Relaxed point defects in HfZrO4 (P21/c)

Each is one defect in a periodic cell, named by the atoms that it adds and removes. Nearby atoms may have rearranged, and its site needn't be the most stable one. Unless it was free, the lattice is the bulk crystal's, which may come from another functional.

One interstitial Li atom (Hf12LiO48Zr12), relaxed in r2SCAN with the lattice free:
73
Lattice="-0.0002 9.7263 0.0002 -8.1169 -4.8629 5.4033 25.6772 9.7258 -5.4309" pbc="T T T"
O 19.933 10.683 -3.559
O 17.022 11.172 -3.557
O 19.902 15.539 -3.57
O 16.994 16.085 -3.566
Hf 18.666 7.269 -2.7
Zr 15.76 9.691 -2.738
Zr 21.627 9.694 -2.75
Hf 18.681 12.148 -2.733
Hf 12.815 12.153 -2.689
Zr 15.746 14.611 -2.728
Zr 21.586 14.605 -2.72
Hf 12.75 7.272 -2.644
O 14.486 8.217 -1.93
O 20.364 8.218 -1.927
O 17.444 8.746 -1.88
O 11.577 8.753 -1.869
O 14.483 13.13 -1.906
O 20.342 13.11 -1.906
O 11.581 13.618 -1.869
O 17.428 13.624 -1.905
O 18.804 6.314 -0.858
O 7.075 6.365 -0.852
O 15.866 10.658 -0.86
O 12.937 11.188 -0.855
O 18.763 11.2 -0.871
O 4.13 5.816 -0.842
O 10.024 5.796 -0.835
O 15.885 5.814 -0.846
O 12.937 6.316 -0.843
O 4.214 10.66 -0.796
O 10.044 10.669 -0.843
O 7.071 11.199 -0.797
Hf 5.858 9.567 -0.051
Zr 8.892 12.18 -0.068
Zr 2.938 2.428 -0.019
Hf 11.704 4.861 -0.004
Hf 5.807 5.008 -0.01
Zr 2.874 7.286 -0.001
Zr 8.804 7.29 -0.02
Zr 14.638 7.303 -0.025
Hf 11.716 9.718 -0.013
Hf 17.543 9.727 -0.036
Zr 14.641 12.154 -0.036
Hf 17.545 14.57 -0.041
Li 6.245 2.424 0.572
O -1.235 3.385 0.828
O 4.664 3.376 0.841
O 10.482 3.4 0.845
O 1.679 3.923 0.791
O 7.451 3.858 0.76
O 13.374 3.905 0.781
O 4.608 8.211 0.824
O 10.472 8.246 0.815
O 7.533 8.747 0.817
O 1.663 8.773 0.808
O 13.381 8.778 0.796
O -1.242 8.246 0.852
O 0.096 0.947 1.846
O 5.94 1.003 1.767
O -2.799 1.463 1.873
O 3.017 1.483 1.873
O 0.077 5.81 1.865
O 5.962 5.843 1.866
O 3.035 6.336 1.878
O -2.831 6.353 1.888
Zr 1.782 -0.006 2.681
Hf -1.12 2.414 2.66
Zr 1.772 4.856 2.67
Hf -1.164 7.284 2.714
O 0.535 -1.497 3.48
O 0.539 3.372 3.5
O -2.383 3.876 3.492
O -2.37 -0.963 3.585
